Relaxed structures from a DFT study of interstitial He at the prismatic stacking fault on (11-20) in AlN (P63mc)

They can include metastable forms and reference structures, such as a clean host or a free molecule. Learned potentials proposed many of the starting structures, and made any amorphous part.

A guest at one site (Al120HeN120), relaxed in r2SCAN:
241
Lattice="9.9579 0 0 0 10.7633 0 -2.4895 0 23.4933" pbc="T T T"
Al 0.009 0.897 0.712
N 3.089 0.896 0.71
Al 4.988 0.897 0.713
N 8.067 0.897 0.713
N 0.599 4.485 0.713
Al 2.499 4.485 0.713
N 5.578 4.485 0.714
Al 7.478 4.485 0.714
Al 0.009 6.278 0.714
N 3.089 6.278 0.714
Al 4.989 6.279 0.715
N 8.067 6.279 0.715
N 0.599 9.867 0.713
Al 2.499 9.866 0.713
N 5.578 9.867 0.715
Al 7.478 9.867 0.714
N 0.599 1.794 2.263
Al 2.498 1.795 2.259
N 5.578 1.796 2.265
Al 7.477 1.796 2.265
Al 0.01 3.588 2.266
N 3.088 3.588 2.265
Al 4.988 3.589 2.267
N 8.068 3.589 2.268
N 0.599 7.176 2.267
Al 2.499 7.176 2.266
N 5.578 7.176 2.268
Al 7.478 7.176 2.268
Al 0.009 8.969 2.266
N 3.089 8.968 2.265
Al 4.988 8.969 2.267
N 8.067 8.97 2.267
Al 0.002 0.894 3.814
N 3.097 0.891 3.804
Al 4.996 0.895 3.817
N 8.06 0.898 3.818
N 0.598 4.487 3.817
Al 2.501 4.488 3.82
N 5.58 4.487 3.818
Al 7.477 4.489 3.819
Al 0.01 6.281 3.821
N 3.088 6.283 3.821
Al 4.988 6.279 3.821
N 8.068 6.282 3.822
N 0.599 9.865 3.818
Al 2.498 9.864 3.816
N 5.579 9.864 3.821
Al 7.477 9.867 3.821
Al 2.517 1.78 5.345
N 0.59 1.782 5.358
N 5.576 1.791 5.376
Al 7.477 1.797 5.374
Al -0.001 3.594 5.366
N 3.096 3.599 5.368
Al 4.99 3.589 5.373
N 8.061 3.593 5.377
N 0.599 7.178 5.376
Al 2.498 7.186 5.373
N 5.578 7.176 5.375
Al 7.477 7.182 5.375
Al 0.01 8.97 5.374
N 3.088 8.977 5.375
Al 4.989 8.969 5.376
N 8.068 8.975 5.377
Al -0.002 0.879 6.929
N 3.097 0.896 6.931
Al 4.988 0.885 6.929
N 8.062 0.906 6.932
He 1.727 2.693 6.931
N 0.588 4.503 6.931
Al 2.513 4.533 6.928
N 5.576 4.48 6.931
Al 7.475 4.499 6.929
Al -0.001 6.281 6.929
N 3.096 6.309 6.932
Al 4.995 6.276 6.929
N 8.06 6.294 6.932
N 0.599 9.856 6.932
Al 2.5 9.877 6.929
N 5.58 9.856 6.932
Al 7.476 9.875 6.929
N 0.598 1.776 8.504
Al 2.515 1.801 8.52
N 5.584 1.785 8.484
Al 7.476 1.816 8.491
Al -0.001 3.574 8.499
N 3.102 3.604 8.493
Al 4.989 3.57 8.492
N 8.069 3.599 8.484
N 0.606 7.171 8.484
Al 2.498 7.205 8.493
N 5.586 7.169 8.485
Al 7.477 7.201 8.491
Al 0.01 8.951 8.491
N 3.096 8.983 8.486
Al 4.988 8.95 8.49
N 8.076 8.982 8.484
Al 0.006 0.889 10.019
Al 5.004 0.892 10.015
N 3.109 0.952 10.027
N 8.069 0.959 10.015
N 0.609 4.427 10.014
N 5.591 4.425 10.013
Al 2.507 4.493 10.012
Al 7.484 4.492 10.011
Al 0.017 6.28 10.011
N 3.098 6.348 10.013
Al 4.995 6.278 10.011
N 8.078 6.345 10.011
N 0.609 9.8 10.016
N 5.589 9.801 10.013
Al 2.506 9.865 10.016
Al 7.484 9.868 10.012
Al 2.505 0.888 11.824
Al 7.483 0.891 11.819
N 0.609 0.956 11.819
N 5.589 0.957 11.819
N 3.099 4.425 11.815
N 8.078 4.424 11.815
Al 0.016 4.491 11.816
Al 4.996 4.49 11.815
N 0.61 6.345 11.816
Al 2.506 6.278 11.817
N 5.588 6.344 11.815
Al 7.485 6.278 11.816
N 3.098 9.798 11.819
N 8.078 9.801 11.816
Al 0.017 9.865 11.819
Al 4.994 9.867 11.817
Al 0.009 1.815 13.336
N 3.096 1.785 13.344
Al 4.988 1.815 13.336
N 8.075 1.785 13.342
N 0.607 3.597 13.341
Al 2.499 3.567 13.334
N 5.585 3.597 13.34
Al 7.478 3.567 13.334
Al 0.009 7.197 13.337
N 3.097 7.166 13.344
Al 4.988 7.197 13.337
N 8.075 7.167 13.343
Al 2.498 8.945 13.34
Al 7.478 8.947 13.337
N 0.607 8.977 13.345
N 5.586 8.978 13.343
N 0.599 0.905 14.892
Al 2.497 0.887 14.896
N 5.578 0.905 14.892
Al 7.476 0.887 14.894
Al 0.008 4.494 14.894
N 3.088 4.476 14.891
Al 4.987 4.494 14.893
N 8.067 4.477 14.89
N 0.599 6.285 14.892
Al 2.497 6.267 14.895
N 5.578 6.286 14.891
Al 7.476 6.268 14.894
Al 0.007 9.876 14.895
N 3.088 9.859 14.893
Al 4.987 9.876 14.895
N 8.067 9.859 14.892
Al 0.009 1.796 16.445
N 3.088 1.791 16.444
Al 4.988 1.796 16.445
N 8.067 1.791 16.443
N 0.599 3.59 16.443
Al 2.499 3.585 16.444
N 5.578 3.59 16.443
Al 7.478 3.585 16.444
Al 0.009 7.178 16.444
N 3.088 7.173 16.443
Al 4.988 7.178 16.444
N 8.067 7.173 16.443
N 0.599 8.972 16.444
Al 2.499 8.967 16.445
N 5.578 8.972 16.443
Al 7.478 8.967 16.444
N 0.599 0.897 17.997
Al 2.499 0.896 17.997
N 5.578 0.898 17.997
Al 7.478 0.896 17.997
N -1.891 4.484 17.996
Al 0.009 4.486 17.996
N 3.088 4.484 17.997
Al 4.988 4.486 17.997
N 0.599 6.279 17.997
Al 2.499 6.277 17.997
N 5.578 6.279 17.997
Al 7.478 6.277 17.997
N -1.891 9.866 17.997
Al 0.009 9.867 17.997
N 3.088 9.866 17.998
Al 4.988 9.867 17.997
N -1.891 1.794 19.549
Al 0.009 1.794 19.549
N 3.088 1.794 19.549
Al 4.988 1.794 19.549
N 0.599 3.588 19.549
Al 2.499 3.587 19.549
N 5.578 3.588 19.549
Al 7.478 3.587 19.549
N -1.891 7.175 19.549
Al 0.009 7.176 19.55
N 3.088 7.175 19.55
Al 4.988 7.176 19.55
N 0.599 8.969 19.549
Al 2.499 8.969 19.55
N 5.578 8.969 19.549
Al 7.478 8.969 19.549
N 0.599 0.897 21.101
Al 2.499 0.897 21.102
N 5.578 0.897 21.102
Al 7.478 0.897 21.101
N -1.891 4.485 21.101
Al 0.009 4.485 21.101
N 3.088 4.485 21.102
Al 4.988 4.485 21.102
N 0.599 6.278 21.102
Al 2.499 6.278 21.102
N 5.578 6.279 21.102
Al 7.478 6.278 21.102
N -1.891 9.867 21.102
Al 0.009 9.867 21.102
N 3.088 9.867 21.102
Al 4.988 9.867 21.102
N -1.891 1.794 22.653
Al 0.009 1.794 22.652
N 3.089 1.794 22.654
Al 4.988 1.794 22.654
N 0.599 3.588 22.654
Al 2.499 3.588 22.654
N 5.578 3.588 22.655
Al 7.478 3.588 22.654
N -1.891 7.176 22.655
Al 0.009 7.176 22.655
N 3.088 7.176 22.655
Al 4.988 7.176 22.655
N 0.599 8.969 22.654
Al 2.499 8.969 22.655
N 5.578 8.969 22.655
Al 7.478 8.969 22.654

A guest at one site (Al120HeN120), relaxed in r2SCAN:
241
Lattice="9.9579 0 0 0 10.7633 0 -2.4895 0 23.4933" pbc="T T T"
Al 0.001 0.894 0.729
N 3.096 0.89 0.738
Al 4.995 0.896 0.725
N 8.06 0.897 0.724
N 0.598 4.488 0.725
Al 2.5 4.488 0.722
N 5.579 4.488 0.724
Al 7.476 4.488 0.723
Al 0.009 6.282 0.721
N 3.087 6.283 0.721
Al 4.987 6.281 0.721
N 8.067 6.282 0.72
N 0.598 9.866 0.724
Al 2.497 9.863 0.726
N 5.578 9.865 0.721
Al 7.476 9.866 0.722
N 0.598 1.794 2.279
Al 2.497 1.795 2.283
N 5.578 1.796 2.278
Al 7.476 1.796 2.277
Al 0.009 3.588 2.276
N 3.087 3.589 2.277
Al 4.987 3.589 2.275
N 8.067 3.589 2.275
N 0.598 7.176 2.276
Al 2.498 7.176 2.276
N 5.577 7.176 2.275
Al 7.477 7.177 2.274
Al 0.008 8.969 2.276
N 3.088 8.969 2.278
Al 4.988 8.969 2.275
N 8.066 8.97 2.275
Al 0.008 0.896 3.831
N 3.088 0.898 3.832
Al 4.987 0.897 3.83
N 8.066 0.898 3.829
N 0.598 4.485 3.829
Al 2.498 4.487 3.829
N 5.577 4.485 3.828
Al 7.477 4.487 3.828
Al 0.008 6.278 3.828
N 3.088 6.28 3.828
Al 4.988 6.278 3.828
N 8.066 6.28 3.827
N 0.598 9.866 3.829
Al 2.498 9.868 3.83
N 5.577 9.866 3.828
Al 7.477 9.868 3.828
N 0.598 1.792 5.384
Al 2.498 1.797 5.383
N 5.577 1.792 5.383
Al 7.477 1.797 5.381
Al 0.009 3.586 5.381
N 3.088 3.591 5.383
Al 4.988 3.586 5.381
N 8.066 3.591 5.382
N 0.598 7.174 5.382
Al 2.498 7.179 5.381
N 5.577 7.174 5.382
Al 7.477 7.179 5.38
Al 0.008 8.967 5.381
N 3.088 8.972 5.383
Al 4.988 8.968 5.381
N 8.066 8.973 5.382
Al 0.007 0.888 6.932
N 3.087 0.905 6.935
Al 4.986 0.888 6.932
N 8.066 0.905 6.934
N 0.598 4.478 6.934
Al 2.496 4.495 6.932
N 5.577 4.478 6.934
Al 7.475 4.495 6.931
Al 0.007 6.269 6.931
N 3.087 6.287 6.934
Al 4.986 6.269 6.931
N 8.066 6.287 6.933
N 0.598 9.859 6.934
Al 2.496 9.877 6.932
N 5.577 9.859 6.934
Al 7.475 9.877 6.931
N 0.606 1.786 8.483
Al 2.498 1.816 8.49
N 5.585 1.786 8.483
Al 7.477 1.816 8.489
Al 0.008 3.567 8.489
N 3.095 3.597 8.483
Al 4.987 3.567 8.489
N 8.074 3.597 8.483
N 0.606 7.167 8.483
Al 2.498 7.198 8.489
N 5.585 7.167 8.483
Al 7.477 7.198 8.489
Al 0.008 8.948 8.489
Al 4.987 8.948 8.489
N 3.095 8.979 8.483
N 8.074 8.979 8.482
Al 0.015 0.894 10.007
Al 4.994 0.894 10.008
N 3.098 0.96 10.009
N 8.077 0.96 10.008
N 0.609 4.423 10.009
N 5.588 4.423 10.009
Al 2.505 4.489 10.008
Al 7.484 4.489 10.008
Al 0.015 6.276 10.008
N 3.098 6.342 10.009
Al 4.994 6.276 10.008
N 8.077 6.342 10.009
N 0.609 9.803 10.009
N 5.588 9.804 10.009
Al 2.505 9.87 10.008
Al 7.484 9.87 10.007
Al 2.505 0.894 11.811
Al 7.484 0.894 11.811
N 0.609 0.961 11.809
N 5.588 0.961 11.81
N 3.098 4.423 11.811
N 8.077 4.423 11.81
Al 0.015 4.489 11.811
Al 4.994 4.489 11.812
N 0.609 6.343 11.811
Al 2.505 6.276 11.812
N 5.588 6.343 11.811
Al 7.484 6.276 11.812
N 3.098 9.804 11.811
N 8.077 9.804 11.81
Al 0.015 9.87 11.811
Al 4.994 9.87 11.812
Al 0.008 1.817 13.328
N 3.096 1.786 13.336
Al 4.987 1.816 13.33
N 8.074 1.786 13.335
N 0.606 3.597 13.336
Al 2.498 3.567 13.331
N 5.585 3.597 13.337
Al 7.477 3.567 13.33
Al 0.009 7.198 13.331
N 3.096 7.168 13.337
Al 4.988 7.198 13.331
N 8.074 7.167 13.337
Al 2.498 8.948 13.331
Al 7.477 8.948 13.33
N 0.606 8.979 13.336
N 5.585 8.979 13.337
N 0.598 0.905 14.882
Al 2.497 0.888 14.888
N 5.577 0.906 14.885
Al 7.475 0.888 14.886
Al 0.007 4.496 14.888
N 3.088 4.478 14.886
Al 4.986 4.496 14.889
N 8.067 4.478 14.885
N 0.598 6.287 14.886
Al 2.497 6.27 14.89
N 5.577 6.287 14.887
Al 7.476 6.269 14.889
Al 0.007 9.877 14.887
N 3.087 9.86 14.887
Al 4.986 9.877 14.889
N 8.066 9.859 14.885
Al 0.008 1.798 16.432
N 3.088 1.794 16.436
Al 4.987 1.798 16.438
N 8.066 1.792 16.434
N 0.598 3.591 16.437
Al 2.498 3.587 16.44
N 5.578 3.592 16.439
Al 7.478 3.586 16.438
Al 0.009 7.178 16.439
N 3.088 7.174 16.439
Al 4.988 7.179 16.44
N 8.067 7.174 16.438
N 0.598 8.971 16.436
Al 2.498 8.967 16.44
N 5.577 8.973 16.438
Al 7.477 8.967 16.438
N 0.606 0.891 17.977
Al 2.506 0.895 17.99
N 5.57 0.898 17.991
Al 7.469 0.894 17.986
N -1.892 4.488 17.99
Al 0.011 4.488 17.992
N 3.09 4.487 17.991
Al 4.987 4.489 17.992
N 0.598 6.284 17.994
Al 2.498 6.28 17.994
N 5.578 6.283 17.995
Al 7.478 6.281 17.994
N -1.892 9.865 17.991
Al 0.008 9.864 17.989
N 3.088 9.864 17.994
Al 4.987 9.867 17.993
N -1.901 1.784 19.529
Al 0.026 1.778 19.518
N 3.086 1.794 19.547
Al 4.986 1.795 19.547
N 0.606 3.597 19.539
Al 2.5 3.592 19.546
N 5.571 3.591 19.548
Al 7.467 3.596 19.539
N -1.892 7.18 19.547
Al 0.008 7.184 19.546
N 3.088 7.179 19.547
Al 4.987 7.18 19.548
N 0.598 8.975 19.546
Al 2.498 8.972 19.549
N 5.578 8.973 19.548
Al 7.478 8.972 19.547
N 0.607 0.889 21.104
Al 2.5 0.895 21.104
N 5.571 0.898 21.104
Al 7.466 0.888 21.104
He -0.765 2.693 21.104
N -1.901 4.51 21.104
Al 0.026 4.524 21.104
N 3.086 4.489 21.104
Al 4.986 4.49 21.104
N 0.606 6.301 21.104
Al 2.506 6.287 21.104
N 5.57 6.286 21.104
Al 7.469 6.291 21.104
N -1.892 9.864 21.104
Al 0.011 9.868 21.104
N 3.09 9.864 21.104
Al 4.987 9.865 21.104
N -1.901 1.784 22.679
Al 0.026 1.778 22.691
N 3.086 1.794 22.661
Al 4.986 1.795 22.661
N 0.606 3.596 22.669
Al 2.5 3.592 22.663
N 5.571 3.591 22.66
Al 7.467 3.596 22.669
N -1.892 7.18 22.661
Al 0.008 7.184 22.663
N 3.088 7.179 22.662
Al 4.987 7.18 22.661
N 0.598 8.974 22.662
Al 2.498 8.972 22.66
N 5.578 8.973 22.66
Al 7.477 8.973 22.661

A guest at one site (Al120HeN120), relaxed in r2SCAN:
241
Lattice="9.9579 0 0 0 10.7633 0 -2.4895 0 23.4933" pbc="T T T"
Al 0.01 0.899 0.72
N 3.089 0.899 0.719
Al 4.989 0.898 0.719
N 8.068 0.899 0.719
N 0.599 4.486 0.719
Al 2.5 4.486 0.719
N 5.578 4.486 0.719
Al 7.478 4.486 0.719
Al 0.01 6.28 0.719
N 3.089 6.28 0.719
Al 4.989 6.28 0.719
N 8.068 6.28 0.719
N 0.6 9.868 0.719
Al 2.499 9.868 0.719
N 5.579 9.868 0.719
Al 7.478 9.868 0.719
N 0.599 1.795 2.274
Al 2.499 1.796 2.273
N 5.579 1.795 2.273
Al 7.479 1.796 2.273
Al 0.01 3.589 2.273
N 3.089 3.59 2.273
Al 4.989 3.589 2.273
N 8.068 3.59 2.273
N 0.599 7.177 2.272
Al 2.499 7.177 2.272
N 5.578 7.177 2.272
Al 7.478 7.178 2.272
Al 0.01 8.971 2.272
N 3.089 8.971 2.272
Al 4.989 8.971 2.272
N 8.068 8.971 2.272
Al 0.01 0.898 3.829
N 3.089 0.9 3.826
Al 4.989 0.898 3.827
N 8.068 0.9 3.827
N 0.599 4.485 3.826
Al 2.5 4.487 3.827
N 5.578 4.485 3.827
Al 7.478 4.487 3.827
Al 0.01 6.28 3.825
N 3.089 6.281 3.825
Al 4.989 6.279 3.825
N 8.068 6.281 3.825
N 0.6 9.868 3.825
Al 2.5 9.869 3.824
N 5.579 9.867 3.825
Al 7.479 9.869 3.825
N 0.599 1.794 5.385
Al 2.499 1.799 5.38
N 5.579 1.793 5.381
Al 7.48 1.799 5.381
Al 0.01 3.587 5.38
N 3.089 3.591 5.383
Al 4.99 3.586 5.381
N 8.067 3.593 5.382
N 0.599 7.175 5.379
Al 2.499 7.178 5.378
N 5.578 7.174 5.38
Al 7.479 7.18 5.378
Al 0.01 8.971 5.378
N 3.089 8.973 5.378
Al 4.989 8.969 5.378
N 8.068 8.975 5.38
Al 0.01 0.897 6.94
N 3.089 0.91 6.933
Al 4.988 0.891 6.932
N 8.069 0.911 6.937
N 0.599 4.475 6.933
Al 2.497 4.49 6.934
N 5.576 4.475 6.937
Al 7.476 4.494 6.933
Al 0.008 6.268 6.927
N 3.088 6.283 6.931
Al 4.987 6.267 6.928
N 8.067 6.285 6.931
N 0.6 9.868 6.93
Al 2.498 9.881 6.925
N 5.579 9.863 6.93
Al 7.477 9.882 6.928
N 0.61 1.788 8.507
Al 2.507 1.805 8.499
N 5.583 1.786 8.49
Al 7.477 1.817 8.497
Al 0.011 3.578 8.498
N 3.091 3.599 8.501
Al 4.987 3.569 8.499
N 8.074 3.599 8.49
N 0.607 7.175 8.469
Al 2.498 7.205 8.476
N 5.587 7.169 8.475
Al 7.477 7.202 8.482
Al 0.008 8.949 8.478
Al 4.99 8.948 8.481
N 3.099 8.977 8.468
N 8.075 8.981 8.475
Al 0.009 0.86 10.015
N 3.106 0.915 10.006
Al 4.995 0.876 10.008
N 8.075 0.947 10.011
N 5.588 4.438 10.012
N 0.6 4.48 9.996
Al 2.509 4.548 10
Al 7.484 4.503 10.009
Al 0.01 6.307 10.004
Al 5.001 6.294 10.01
N 3.103 6.38 10.01
N 8.072 6.361 10.011
N 0.609 9.777 10.011
Al 2.509 9.845 10.003
N 5.591 9.788 10.01
Al 7.483 9.857 10.009
He 1.762 2.693 10.912
Al 2.509 0.836 11.825
N 0.601 0.904 11.828
N 5.588 0.947 11.813
Al 7.484 0.881 11.815
N 8.075 4.437 11.813
Al 0.009 4.525 11.81
N 3.106 4.47 11.818
Al 4.995 4.509 11.816
Al 2.509 6.304 11.821
Al 7.483 6.291 11.816
N 0.609 6.37 11.814
N 5.591 6.36 11.815
Al 0.01 9.84 11.82
N 3.104 9.768 11.814
N 8.072 9.787 11.813
Al 5.001 9.854 11.814
Al 0.011 1.807 13.326
N 3.091 1.786 13.323
Al 4.987 1.815 13.326
N 8.075 1.785 13.335
N 0.61 3.597 13.317
Al 2.507 3.58 13.326
N 5.584 3.599 13.334
Al 7.478 3.568 13.328
Al 0.008 7.199 13.346
Al 4.99 7.2 13.343
N 8.076 7.167 13.349
Al 2.498 8.943 13.348
Al 7.477 8.946 13.342
N 5.587 8.979 13.35
N 3.1 7.171 13.357
N 0.607 8.972 13.355
N 0.599 0.909 14.891
Al 2.497 0.894 14.89
N 5.576 0.91 14.888
Al 7.476 0.891 14.891
Al 0.011 4.488 14.885
N 3.089 4.475 14.892
Al 4.988 4.493 14.893
N 8.069 4.473 14.887
N 0.6 6.28 14.894
Al 2.499 6.267 14.899
N 5.579 6.284 14.894
Al 7.478 6.266 14.897
Al 0.008 9.88 14.898
N 3.088 9.865 14.894
Al 4.987 9.88 14.896
N 8.067 9.862 14.893
Al 0.01 1.797 16.444
N 3.09 1.793 16.442
Al 4.99 1.798 16.444
N 8.067 1.792 16.443
N 0.599 3.59 16.44
Al 2.499 3.586 16.445
N 5.579 3.592 16.443
Al 7.48 3.586 16.443
Al 0.011 7.177 16.446
N 3.089 7.175 16.447
Al 4.989 7.179 16.447
N 8.068 7.173 16.445
N 0.599 8.972 16.446
Al 2.5 8.97 16.447
N 5.578 8.974 16.445
Al 7.479 8.968 16.446
N 0.599 0.899 17.998
Al 2.5 0.897 17.997
N 5.578 0.899 17.998
Al 7.478 0.897 17.998
N -1.89 4.484 17.997
Al 0.01 4.486 17.996
N 3.089 4.485 17.998
Al 4.989 4.487 17.998
N 0.6 6.28 18
Al 2.5 6.279 18
N 5.579 6.281 18
Al 7.479 6.278 17.999
N -1.89 9.866 17.999
Al 0.01 9.868 18
N 3.089 9.867 18
Al 4.989 9.869 17.999
N -1.89 1.795 19.551
Al 0.01 1.795 19.552
N 3.089 1.795 19.551
Al 4.989 1.796 19.551
N 0.599 3.589 19.55
Al 2.499 3.589 19.552
N 5.579 3.589 19.551
Al 7.479 3.588 19.551
N -1.89 7.176 19.552
Al 0.01 7.177 19.552
N 3.089 7.177 19.553
Al 4.989 7.177 19.553
N 0.6 8.971 19.553
Al 2.5 8.97 19.553
N 5.578 8.971 19.552
Al 7.478 8.97 19.553
N 0.599 0.898 21.105
Al 2.5 0.898 21.105
N 5.578 0.899 21.105
Al 7.478 0.898 21.105
N -1.89 4.486 21.105
Al 0.01 4.486 21.105
N 3.089 4.486 21.105
Al 4.989 4.486 21.105
N 0.6 6.28 21.106
Al 2.499 6.28 21.106
N 5.579 6.28 21.106
Al 7.478 6.279 21.106
N -1.89 9.868 21.106
Al 0.01 9.868 21.106
N 3.089 9.868 21.106
Al 4.989 9.868 21.106
N -1.89 1.795 22.659
Al 0.01 1.795 22.659
N 3.089 1.795 22.659
Al 4.989 1.795 22.659
N 0.599 3.589 22.659
Al 2.5 3.589 22.659
N 5.578 3.589 22.659
Al 7.479 3.589 22.659
N -1.89 7.177 22.659
Al 0.01 7.177 22.659
N 3.089 7.177 22.659
Al 4.989 7.177 22.659
N 0.6 8.971 22.659
Al 2.5 8.971 22.659
N 5.578 8.971 22.659
Al 7.478 8.971 22.659

A guest at one site (Al120HeN120), relaxed in r2SCAN:
241
Lattice="9.9579 0 0 0 10.7633 0 -2.4895 0 23.4933" pbc="T T T"
Al 0.014 0.897 0.718
N 3.093 0.898 0.718
Al 4.993 0.897 0.718
N 8.072 0.898 0.717
N 0.603 4.485 0.718
Al 2.504 4.485 0.718
N 5.582 4.485 0.718
Al 7.483 4.485 0.718
Al 0.014 6.279 0.717
N 3.093 6.279 0.717
Al 4.993 6.279 0.717
N 8.072 6.279 0.717
N 0.604 9.867 0.717
Al 2.503 9.867 0.717
N 5.582 9.867 0.717
Al 7.482 9.867 0.717
N 0.603 1.794 2.272
Al 2.504 1.795 2.271
N 5.582 1.794 2.272
Al 7.482 1.794 2.271
Al 0.014 3.588 2.271
N 3.093 3.588 2.271
Al 4.993 3.588 2.272
N 8.072 3.588 2.272
N 0.604 7.176 2.27
Al 2.504 7.176 2.27
N 5.583 7.175 2.271
Al 7.482 7.176 2.27
Al 0.014 8.97 2.27
N 3.093 8.97 2.271
Al 4.993 8.969 2.27
N 8.072 8.97 2.27
Al 0.014 0.897 3.826
N 3.093 0.898 3.825
Al 4.993 0.896 3.825
N 8.072 0.898 3.825
N 0.603 4.484 3.825
Al 2.504 4.486 3.825
N 5.583 4.483 3.826
Al 7.483 4.485 3.827
Al 0.014 6.278 3.823
N 3.093 6.28 3.823
Al 4.993 6.277 3.824
N 8.072 6.279 3.823
N 0.604 9.866 3.823
Al 2.503 9.868 3.824
N 5.582 9.865 3.823
Al 7.482 9.867 3.823
N 0.604 1.792 5.381
Al 2.504 1.797 5.379
N 5.582 1.791 5.38
Al 7.482 1.796 5.378
Al 0.014 3.585 5.378
N 3.094 3.591 5.38
Al 4.994 3.585 5.38
N 8.072 3.589 5.383
N 0.603 7.174 5.376
Al 2.504 7.178 5.376
N 5.583 7.172 5.378
Al 7.483 7.176 5.377
Al 0.014 8.969 5.376
N 3.093 8.973 5.378
Al 4.993 8.967 5.377
N 8.072 8.971 5.377
Al 0.012 0.893 6.933
N 3.091 0.909 6.935
Al 4.99 0.89 6.932
N 8.072 0.908 6.932
N 0.604 4.474 6.931
Al 2.503 4.492 6.93
N 5.584 4.472 6.936
Al 7.483 4.487 6.938
Al 0.013 6.266 6.924
N 3.094 6.283 6.928
Al 4.992 6.265 6.926
N 8.072 6.279 6.929
N 0.603 9.864 6.929
Al 2.502 9.879 6.927
N 5.582 9.861 6.93
Al 7.481 9.879 6.925
N 0.606 1.785 8.5
Al 2.502 1.814 8.497
N 5.589 1.784 8.488
Al 7.483 1.806 8.497
Al 0.022 3.579 8.497
N 3.098 3.598 8.488
Al 4.992 3.567 8.495
N 8.082 3.596 8.506
N 0.614 7.17 8.466
Al 2.504 7.199 8.48
N 5.59 7.166 8.474
Al 7.481 7.198 8.476
Al 0.012 8.942 8.475
Al 4.991 8.945 8.481
N 3.102 8.978 8.473
N 8.079 8.972 8.467
Al 0.024 0.835 9.998
N 3.102 0.946 10.01
Al 4.999 0.88 10.008
N 8.073 0.903 9.994
N 5.59 4.436 10.01
N 0.621 4.469 10.005
Al 2.509 4.508 10.007
Al 7.482 4.524 10.013
Al 0.024 6.302 10.001
Al 4.998 6.29 10.007
N 3.106 6.359 10.008
N 8.081 6.37 10.009
N 0.618 9.767 10.009
N 5.586 9.786 10.01
Al 7.483 9.839 10.003
Al 2.515 9.853 10.008
He -0.724 2.691 10.91
N 0.621 0.914 11.816
Al 2.509 0.875 11.814
N 5.59 0.946 11.812
Al 7.482 0.859 11.808
N 3.102 4.437 11.811
Al 0.024 4.547 11.823
Al 4.999 4.502 11.814
N 8.073 4.48 11.827
Al 2.515 6.293 11.813
Al 7.483 6.307 11.819
N 0.618 6.379 11.813
N 5.586 6.36 11.811
Al 0.024 9.844 11.82
N 3.106 9.787 11.813
N 8.081 9.776 11.812
Al 4.998 9.856 11.814
Al 0.022 1.804 13.324
N 3.098 1.785 13.333
Al 4.992 1.816 13.326
N 8.082 1.787 13.316
N 0.606 3.598 13.322
Al 2.502 3.568 13.324
N 5.589 3.598 13.333
Al 7.483 3.577 13.324
Al 0.012 7.204 13.347
N 3.102 7.168 13.348
Al 4.991 7.201 13.341
Al 2.504 8.947 13.341
Al 7.481 8.948 13.345
N 5.59 8.98 13.348
N 8.079 7.174 13.354
N 0.614 8.976 13.355
N 0.604 0.909 14.89
Al 2.503 0.89 14.891
N 5.584 0.91 14.886
Al 7.483 0.896 14.883
Al 0.012 4.489 14.889
N 3.091 4.474 14.886
Al 4.99 4.493 14.89
N 8.072 4.474 14.89
N 0.603 6.282 14.892
Al 2.502 6.266 14.895
N 5.582 6.285 14.892
Al 7.481 6.267 14.896
Al 0.013 9.88 14.898
N 3.094 9.863 14.893
Al 4.992 9.881 14.895
N 8.072 9.867 14.893
Al 0.014 1.798 16.443
N 3.094 1.792 16.441
Al 4.994 1.798 16.442
N 8.072 1.793 16.438
N 0.604 3.591 16.44
Al 2.504 3.585 16.442
N 5.582 3.592 16.441
Al 7.482 3.587 16.443
Al 0.014 7.177 16.445
N 3.093 7.173 16.443
Al 4.993 7.179 16.444
N 8.072 7.175 16.444
N 0.603 8.972 16.445
Al 2.504 8.968 16.445
N 5.583 8.974 16.443
Al 7.483 8.97 16.445
N 0.603 0.899 17.996
Al 2.504 0.897 17.996
N 5.583 0.899 17.996
Al 7.483 0.897 17.994
N -1.886 4.485 17.997
Al 0.014 4.486 17.996
N 3.093 4.484 17.996
Al 4.993 4.487 17.996
N 0.604 6.28 17.998
Al 2.503 6.278 17.998
N 5.582 6.281 17.998
Al 7.482 6.279 17.998
N -1.886 9.867 17.998
Al 0.014 9.868 17.999
N 3.093 9.866 17.998
Al 4.993 9.869 17.998
N -1.886 1.794 19.549
N 3.093 1.794 19.55
Al 4.993 1.795 19.55
N 0.603 3.589 19.549
Al 2.504 3.588 19.55
N 5.582 3.589 19.55
Al 0.014 1.795 19.55
Al 7.482 3.588 19.55
N -1.886 7.176 19.551
Al 0.014 7.176 19.551
N 3.093 7.176 19.551
Al 4.993 7.177 19.551
N 0.604 8.97 19.551
Al 2.504 8.97 19.551
N 5.583 8.971 19.551
Al 7.482 8.97 19.551
N 0.603 0.898 21.104
Al 2.504 0.898 21.104
N 5.582 0.898 21.103
Al 7.483 0.898 21.103
N -1.886 4.485 21.104
Al 0.014 4.485 21.104
N 3.093 4.485 21.104
Al 4.993 4.485 21.104
N 0.604 6.279 21.104
Al 2.503 6.279 21.104
N 5.582 6.279 21.104
Al 7.482 6.279 21.104
N -1.886 9.867 21.104
Al 0.014 9.867 21.104
N 3.093 9.867 21.104
Al 4.993 9.867 21.104
N -1.886 1.794 22.657
Al 0.014 1.795 22.657
N 3.093 1.794 22.657
Al 4.993 1.795 22.657
N 0.604 3.588 22.657
Al 2.504 3.588 22.657
N 5.582 3.588 22.658
Al 7.482 3.588 22.657
N -1.886 7.176 22.657
Al 0.014 7.176 22.657
N 3.093 7.176 22.657
Al 4.993 7.176 22.657
N 0.604 8.97 22.657
Al 2.504 8.97 22.657
N 5.582 8.97 22.657
Al 7.482 8.97 22.657
